Relaxed structures: In0.5Al0.5As/In0.1875Ga0.8125Sb on In0.75Al0.25As(110)

Each layer is strained to the substrate's lattice, and an alloy is one quasirandom cell.

Bulk In0.5Al0.5As, strained in its (110) plane (8 Al, 16 As and 8 In atoms), relaxed in r2SCAN+rVV10:
32
Lattice="8.4584 0 0 0 11.962 0 0 0 8.2033" pbc="T T T"
As 6.342 4.384 0.921
As 2.224 10.479 0.921
As 2.111 4.499 1.027
In 4.264 6.016 0.989
In 8.42 6.02 0.987
As 6.229 10.369 1.026
Al 4.261 11.891 0.992
In 8.423 11.891 0.99
As 4.231 1.279 3.075
In 2.153 2.922 3.115
In 6.309 2.918 3.112
As 8.349 7.606 3.075
In 2.15 9.006 3.112
Al 6.312 9.006 3.11
As 0.003 1.392 3.181
As 4.345 7.492 3.181
As 2.224 4.614 5.129
As 6.342 10.48 5.129
As 6.229 4.499 5.237
Al 4.261 6.025 5.161
In 8.423 6.02 5.163
As 2.113 10.589 5.237
Al 4.259 11.899 5.158
Al 8.426 11.91 5.16
As 8.35 1.505 7.068
In 2.15 2.923 7.143
Al 6.311 2.93 7.144
As 4.231 7.605 7.068
Al 2.147 9.023 7.144
Al 6.315 9.013 7.146
As 4.343 1.393 7.176
As 0.002 7.719 7.176

A superlattice of the two layers (16 Al, 32 As, 26 Ga, 22 In and 32 Sb atoms), relaxed in r2SCAN:
128
Lattice="8.4584 0 0 0 11.962 0 0 0 34.3197" pbc="T T T"
As 6.341 4.347 0.947
As 2.116 4.386 0.934
As 2.21 10.433 0.918
In 8.439 5.91 1.003
As 6.24 10.35 1.039
Al 4.245 11.82 1.042
In 8.434 11.84 1.042
In 4.247 5.911 1.054
As 4.226 1.208 3.107
In 2.152 2.844 3.061
In 6.307 2.836 3.107
As 8.353 7.54 3.056
In 2.148 8.934 3.097
Al 6.314 8.936 3.094
As 0.003 1.334 3.22
As 4.341 7.434 3.199
As 2.222 4.548 5.08
As 6.342 10.408 5.121
As 6.225 4.434 5.227
Al 4.258 5.963 5.167
In 8.421 5.956 5.151
As 2.111 10.517 5.231
Al 4.256 11.824 5.176
Al 8.426 11.838 5.178
As 8.347 1.442 7.073
In 2.146 2.863 7.112
Al 6.309 2.865 7.138
As 4.228 7.539 7.073
Al 6.314 8.944 7.138
Al 2.143 8.956 7.142
As 4.339 1.33 7.181
As 0 7.649 7.173
As 6.34 4.317 9.121
As 2.221 10.413 9.123
As 2.109 4.43 9.213
In 4.26 5.949 9.19
In 8.418 5.953 9.191
As 6.228 10.306 9.213
Al 4.258 11.827 9.198
In 8.422 11.828 9.193
As 4.228 1.214 11.282
In 2.152 2.86 11.311
In 6.308 2.852 11.313
As 8.346 7.532 11.288
In 2.146 8.934 11.312
Al 6.312 8.936 11.288
As 0.003 1.328 11.382
As 4.344 7.427 11.378
As 2.223 4.555 13.333
As 6.343 10.417 13.293
Al 8.427 11.832 13.35
As 6.221 4.436 13.438
In 8.419 5.94 13.381
Al 4.258 5.955 13.353
As 2.112 10.523 13.438
Al 4.256 11.818 13.356
As 8.355 1.46 15.216
As 4.231 7.554 15.233
As 4.332 1.331 15.35
In 2.154 2.842 15.326
Al 6.305 2.829 15.307
Al 2.144 8.936 15.319
Al 6.316 8.932 15.277
As 0 7.664 15.374
In 4.254 6.123 17.443
Ga 4.255 0.062 17.492
In 8.443 0.101 17.46
Sb 6.344 4.327 17.501
In 8.432 6.126 17.496
Sb 2.201 10.413 17.54
Sb 6.267 10.371 17.536
Sb 2.113 4.41 17.626
Sb 4.236 1.514 19.745
Sb 0 1.586 19.826
Ga 6.327 3.081 19.817
Sb 4.235 7.563 19.837
Ga 2.13 9.095 19.829
Ga 6.334 9.093 19.846
Ga 2.139 3.07 19.87
Sb 8.457 7.585 19.866
Ga 0.003 0.102 21.977
Ga 4.231 0.111 21.984
Sb 2.133 4.548 22.05
Sb 6.33 4.548 22.015
Ga 0.002 6.068 22.012
Ga 4.231 6.078 21.986
Sb 2.12 10.56 22.012
Sb 6.342 10.566 22.022
Sb 0.002 1.587 24.125
Sb 0.001 7.597 24.149
Sb 4.232 7.571 24.129
Sb 4.231 1.501 24.229
Ga 2.14 3.055 24.224
Ga 6.322 3.056 24.2
Ga 2.131 9.095 24.201
Ga 6.331 9.097 24.21
In 0 0.115 26.478
Ga 4.233 0.074 26.482
Sb 2.114 4.362 26.502
Sb 6.347 4.358 26.487
In -0.001 6.096 26.479
In 4.232 6.091 26.478
Sb 2.193 10.427 26.487
Sb 6.269 10.423 26.504
Sb 4.231 1.502 28.732
Sb 0 1.584 28.833
Ga 2.139 3.056 28.783
Ga 6.322 3.058 28.776
Sb 0.001 7.598 28.808
Sb 4.23 7.57 28.827
Ga 2.131 9.098 28.776
Ga 6.33 9.098 28.803
Ga 0.002 6.078 30.946
Ga 0.001 0.105 30.98
Ga 4.23 0.117 30.972
Sb 2.128 4.54 30.974
Sb 6.332 4.547 30.968
Ga 4.228 6.079 30.966
Sb 2.12 10.557 30.973
Sb 6.34 10.556 31.011
Sb 8.456 1.575 33.14
Sb 0.001 7.585 33.1
Sb 4.23 7.554 33.121
Sb 4.236 1.497 33.217
Ga 2.138 3.076 33.189
Ga 6.324 3.075 33.177
Ga 2.133 9.098 33.178
Ga 6.327 9.095 33.226
